Relaxed structures: Fm-3m SrTe(100) on P63mc MgTe(10-10)

3 cells of SrTe(100) on 2 of MgTe(10-10), with [011] along [1-210]; the film is strained by +5.0% and −3.6% in the plane and +0.0% along its normal. The learned potential PET-MAD placed the film on the substrate, for up to three pairs of terminations. DFT then relaxed up to 6 Å on each side of the interface, with the rest of the substrate held and the rest of the film rigid, and the same atoms of each slab alone.

The strained slab of Fm-3m SrTe(100) alone (18 Sr and 18 Te atoms), relaxed in r2SCAN+rVV10:
36
Lattice="4.5544 0 0 0 14.8723 0 0 0 30.24" pbc="T T F"
Te 1.533 4.889 6.777
Te 1.533 9.846 6.777
Te 1.533 14.804 6.777
Sr 3.813 2.409 6.901
Sr 3.813 7.366 6.901
Sr 3.813 12.324 6.901
Sr 1.532 4.888 10.109
Sr 1.532 9.845 10.109
Sr 1.532 14.802 10.109
Te 3.808 2.41 10.152
Te 3.808 7.367 10.152
Te 3.808 12.325 10.152
Sr 3.807 2.408 13.45
Te 1.53 4.886 13.45
Sr 3.807 7.365 13.45
Te 1.53 9.844 13.45
Sr 3.807 12.323 13.45
Te 1.53 14.801 13.45
Te 3.807 2.408 16.789
Sr 1.53 4.886 16.789
Te 3.807 7.365 16.789
Sr 1.53 9.844 16.789
Te 3.807 12.323 16.789
Sr 1.53 14.801 16.789
Sr 3.814 2.412 20.131
Te 1.533 4.89 20.087
Sr 3.814 7.37 20.131
Te 1.533 9.847 20.087
Sr 3.814 12.327 20.131
Te 1.533 14.805 20.087
Sr 1.536 4.889 23.338
Sr 1.536 9.846 23.338
Sr 1.536 14.804 23.338
Te 3.811 2.411 23.463
Te 3.811 7.368 23.463
Te 3.811 12.326 23.463
